Relaxed surfaces of MgAlB4 (P6/mmm)

Miller indices refer to the conventional cell with roughly a = 3.0 Å, c = 6.7 Å. A slab's termination, or an adsorbate's site, needn't be the most stable one. Unless it was free, the lattice is the bulk crystal's, which may come from another functional.

A (0001) slab (4 Al, 16 B and 4 Mg atoms), relaxed in r2SCAN:
24
Lattice="3.0306 0 0 0 5.2492 0 0 0 27.7488" pbc="T T F"
Mg 0 0 7.259
B 1.515 0.895 8.943
B 0 1.757 8.949
B 0 3.492 8.949
B 1.515 4.354 8.943
Al 0 0 10.499
Al 1.515 2.625 10.467
B 1.515 0.875 12.082
B 0 1.751 12.078
B 0 3.498 12.078
B 1.515 4.374 12.082
Mg 0 0 13.874
Mg 1.515 2.625 13.875
B 1.515 0.873 15.67
B 0 1.75 15.667
B 0 3.499 15.667
B 1.515 4.376 15.67
Al 1.515 2.625 17.249
Al 0 0 17.282
B 1.515 0.867 18.799
B 0 1.73 18.805
B 0 3.519 18.805
B 1.515 4.382 18.799
Mg 1.515 2.625 20.49

A (0001) slab (2 Al, 8 B and 2 Mg atoms), relaxed in r2SCAN with the first 6 atoms held:
12
Lattice="3.0306 0 0 -1.5153 2.6246 0 0 0 25.9625" pbc="T T F"
Al 0 0 10.517
B 1.515 0.875 12.088
B 0 1.75 12.088
Mg 0 0 13.874
B 1.515 0.875 15.661
B 0 1.75 15.661
Mg 0 0 7.138
B 1.515 0.875 8.947
B 0 1.75 8.947
Al 0 0 17.287
B 1.515 0.875 18.773
B 0 1.75 18.773

A (10-12) slab (5 Al, 20 B and 5 Mg atoms), relaxed in r2SCAN:
30
Lattice="3.0306 0 0 0 8.5227 0 0 0 23.4128" pbc="T T F"
B 1.515 3.207 7.299
B 0 7.813 7.415
Al 1.515 0.898 7.457
Mg 0 5.274 7.506
B 0 2.802 7.695
B 1.515 7.187 7.936
B 0 1.709 9.223
B 1.515 6.104 9.366
Mg 1.515 3.681 9.674
Al 0 7.868 9.661
B 1.515 1.219 9.867
B 0 5.57 10.047
B 1.515 0.112 11.254
B 0 4.514 11.449
Mg 0 2.057 11.706
Al 1.515 6.318 11.706
B 0 8.122 11.964
B 1.515 4.002 12.159
B 0 7.066 13.366
B 1.515 2.894 13.546
Mg 1.515 0.433 13.739
Al 0 4.768 13.751
B 1.515 6.532 14.047
B 0 2.405 14.19
B 1.515 5.449 15.477
B 0 1.311 15.718
Mg 0 7.363 15.907
Al 1.515 3.216 15.956
B 0 4.823 15.998
B 1.515 0.907 16.114

A (10-13) slab (12 Al, 48 B and 12 Mg atoms), relaxed in r2SCAN:
72
Lattice="6.0612 0 0 1.5153 10.3479 0 0 0 24.538" pbc="T T F"
Mg 6.066 0.209 7.19
B 3.028 2.569 7.554
B 6.067 2.571 7.563
B 4.534 1.848 7.945
Al 1.523 4.119 7.905
Al 4.541 4.094 7.919
B 1.53 1.845 7.957
B 4.547 6.321 8.241
B 1.519 6.462 8.163
B 3.022 5.886 8.539
B 6.073 5.886 8.529
Mg 3.006 8.312 8.756
Mg 6.089 8.313 8.754
B 1.529 0.429 9.042
B 4.534 0.43 9.036
B 1.516 10.137 9.626
B 4.547 10.093 9.582
Al 3.033 2.071 9.709
Al 6.06 2.125 9.737
B 3.037 4.508 9.787
B 6.053 4.53 9.804
B 1.513 3.912 10.333
B 4.547 3.897 10.337
Mg 1.516 6.374 10.604
Mg 4.546 6.374 10.639
B 1.515 8.834 10.787
B 4.547 8.824 10.789
Al 1.52 0.153 11.385
Al 4.542 0.152 11.383
B 1.515 2.525 11.439
B 4.546 2.518 11.438
B 3.03 8.176 11.367
B 6.062 8.176 11.368
B 3.028 1.855 12.01
B 6.064 1.862 12.025
Mg 3.029 4.352 12.263
Mg 6.063 4.361 12.275
B 3.028 6.852 12.513
B 6.064 6.858 12.528
B 1.516 6.189 13.099
B 4.546 6.196 13.1
B 3.03 0.537 13.17
B 6.061 0.537 13.171
Al 1.511 8.561 13.153
Al 4.55 8.562 13.155
B 6.061 10.238 13.749
B 3.031 10.228 13.751
Mg 1.515 2.34 13.934
Mg 4.545 2.339 13.899
B 1.518 4.801 14.205
B 4.545 4.817 14.201
B 3.039 4.184 14.734
B 6.055 4.206 14.751
Al 3.032 6.588 14.801
Al 6.059 6.642 14.829
B 3.03 8.924 14.912
B 6.06 8.968 14.956
B 1.502 8.285 15.496
B 4.557 8.284 15.502
Mg 3.003 0.401 15.784
Mg 6.086 0.402 15.782
B 3.019 2.828 16.009
B 6.07 2.827 15.999
B 4.545 2.392 16.297
B 1.512 2.251 16.375
Al 1.508 4.594 16.633
Al 4.551 4.619 16.619
B 1.5 6.868 16.581
B 4.558 6.865 16.593
B 3.025 6.143 16.975
B 6.064 6.145 16.984
Mg 3.026 8.505 17.348

A (11-24) slab (10 Al, 40 B and 10 Mg atoms), relaxed in r2SCAN:
60
Lattice="5.2492 0 0 0 9.0455 0 0 0 24.5875" pbc="T T F"
Mg 2.625 6.073 7.154
B 1.86 3.549 7.308
B 3.389 3.549 7.308
Al 2.625 1.441 7.407
B 1.812 8.399 7.434
B 3.438 8.399 7.434
Al 0 0.43 8.077
Mg 0 4.93 8.219
B 0.831 2.625 8.288
B 4.418 2.625 8.288
B 0.855 7.278 8.354
B 4.394 7.278 8.354
B 1.768 1.644 9.478
B 3.481 1.644 9.478
Mg 2.625 3.973 9.528
B 1.757 6.29 9.506
B 3.493 6.29 9.506
Al 2.625 8.472 9.549
B 0.869 0.586 10.522
B 4.38 0.586 10.522
Mg 0 2.956 10.6
B 0.868 5.295 10.649
B 4.381 5.295 10.649
Al 0 7.456 10.566
Al 2.625 6.454 11.742
B 1.748 8.625 11.671
B 3.501 8.625 11.671
Mg 2.625 1.944 11.762
B 1.752 4.301 11.802
B 3.498 4.301 11.802
Mg 0 0.916 12.826
Al 0 5.452 12.846
B 0.873 7.605 12.786
B 4.376 7.605 12.786
B 0.877 3.281 12.917
B 4.372 3.281 12.917
B 1.756 6.61 13.938
B 3.493 6.61 13.938
Al 2.625 4.45 14.021
Mg 2.625 8.95 13.987
B 1.755 2.275 14.066
B 3.494 2.275 14.066
Al 0 3.434 15.038
B 0.856 1.217 15.11
B 4.393 1.217 15.11
B 0.868 5.616 15.082
B 4.381 5.616 15.082
Mg 0 7.933 15.06
B 1.77 4.628 16.233
B 3.48 4.628 16.233
B 1.794 0.235 16.3
B 3.456 0.235 16.3
Mg 2.625 6.976 16.369
Al 2.625 2.431 16.51
Al 0 1.419 17.18
B 0.813 3.507 17.154
B 4.436 3.507 17.154
B 0.765 8.357 17.28
B 4.484 8.357 17.28
Mg 0 5.833 17.433
